Relaxed crystal structures

HfZr3 (Pm-3m), relaxed in r2SCAN:
{"group": "Pm-3m", "cell": {"a": 4.522}, "sites": [["Hf", "1a", 0, 0, 0], ["Zr", "3c", 0, 0.5, 0.5]]}

Hf2Nb3H (I-4m2), relaxed in r2SCAN:
{"group": "I-4m2", "cell": {"a": 3.333, "c": 18.252}, "sites": [["Nb", "2a", 0, 0, 0], ["Nb", "4e", 0, 0, 0.4143], ["Hf", "4e", 0, 0, 0.1876], ["H", "2c", 0, 0.5, 0.25]]}

Hf2Ti2Nb3H (I-4m2), relaxed in r2SCAN:
{"group": "I-4m2", "cell": {"a": 3.473, "c": 22.469}, "sites": [["Nb", "2a", 0, 0, 0], ["Ti", "4e", 0, 0, 0.436], ["Nb", "4e", 0, 0, 0.1245], ["Hf", "4e", 0, 0, 0.2971], ["H", "2c", 0, 0.5, 0.25]]}

Hf6TlBi (Fm-3m), relaxed in r2SCAN:
{"group": "Fm-3m", "cell": {"a": 8.899}, "sites": [["Hf", "24d", 0, 0.25, 0.25], ["Tl", "4a", 0, 0, 0], ["Bi", "4b", 0.5, 0.5, 0.5]]}

MgHf2Mo (Fm-3m), relaxed in PBEsol:
{"group": "Fm-3m", "cell": {"a": 6.706}, "sites": [["Hf", "8c", 0.25, 0.25, 0.25], ["Mo", "4a", 0, 0, 0], ["Mg", "4b", 0.5, 0.5, 0.5]]}

Hf2PtH2 (I4/mmm), relaxed in r2SCAN:
{"group": "I4/mmm", "cell": {"a": 3.238, "c": 11.975}, "sites": [["Hf", "4e", 0, 0, 0.3594], ["Pt", "2a", 0, 0, 0], ["H", "4d", 0, 0.5, 0.25]]}

HfZrPdH2 (I4mm), relaxed in r2SCAN:
{"group": "I4mm", "cell": {"a": 3.21, "c": 12.331}, "sites": [["Pd", "2a", 0, 0, 0], ["Hf", "2a", 0, 0, 0.3644], ["Zr", "2a", 0, 0, 0.6489], ["H", "4b", 0, 0.5, 0.2585]]}

Hf4Nb3H (I-4m2), relaxed in r2SCAN:
{"group": "I-4m2", "cell": {"a": 3.3, "c": 26.914}, "sites": [["Nb", "2a", 0, 0, 0], ["Nb", "4e", 0, 0, 0.4414], ["Hf", "4e", 0, 0, 0.1296], ["Hf", "4e", 0, 0, 0.2936], ["H", "2c", 0, 0.5, 0.25]]}

Hf6TcH (I-4m2), relaxed in r2SCAN:
{"group": "I-4m2", "cell": {"a": 3.259, "c": 28.272}, "sites": [["Tc", "2a", 0, 0, 0], ["Hf", "4e", 0, 0, 0.4448], ["Hf", "4e", 0, 0, 0.1325], ["Hf", "4e", 0, 0, 0.2926], ["H", "2c", 0, 0.5, 0.25]]}

Hf4Ta3H (I-4m2), relaxed in r2SCAN:
{"group": "I-4m2", "cell": {"a": 3.299, "c": 26.949}, "sites": [["Ta", "2a", 0, 0, 0], ["Ta", "4e", 0, 0, 0.4412], ["Hf", "4e", 0, 0, 0.1296], ["Hf", "4e", 0, 0, 0.2933], ["H", "2c", 0, 0.5, 0.25]]}

Hf3Nb3H (Pmm2), relaxed in r2SCAN:
{"group": "Pmm2", "cell": {"a": 3.331, "b": 3.317, "c": 11.226}, "sites": [["Nb", "1a", 0, 0, 0], ["Nb", "1d", 0.5, 0.5, 0.1407], ["Hf", "1a", 0, 0, 0.3055], ["H", "1b", 0, 0.5, 0.4092], ["Hf", "1d", 0.5, 0.5, 0.5099], ["Hf", "1a", 0, 0, 0.6942], ["Nb", "1d", 0.5, 0.5, 0.8614]]}

Hf2Zr2Nb3H (I-4m2), relaxed in r2SCAN:
{"group": "I-4m2", "cell": {"a": 3.315, "c": 27.128}, "sites": [["Nb", "2a", 0, 0, 0], ["Nb", "4e", 0, 0, 0.442], ["Hf", "4e", 0, 0, 0.1275], ["Zr", "4e", 0, 0, 0.2953], ["H", "2c", 0, 0.5, 0.25]]}

Hf4PdH2 (I4/mmm), relaxed in PBEsol:
{"group": "I4/mmm", "cell": {"a": 3.189, "c": 20.734}, "sites": [["Pd", "2a", 0, 0, 0], ["Hf", "4e", 0, 0, 0.4155], ["Hf", "4e", 0, 0, 0.1854], ["H", "4d", 0, 0.5, 0.25]]}
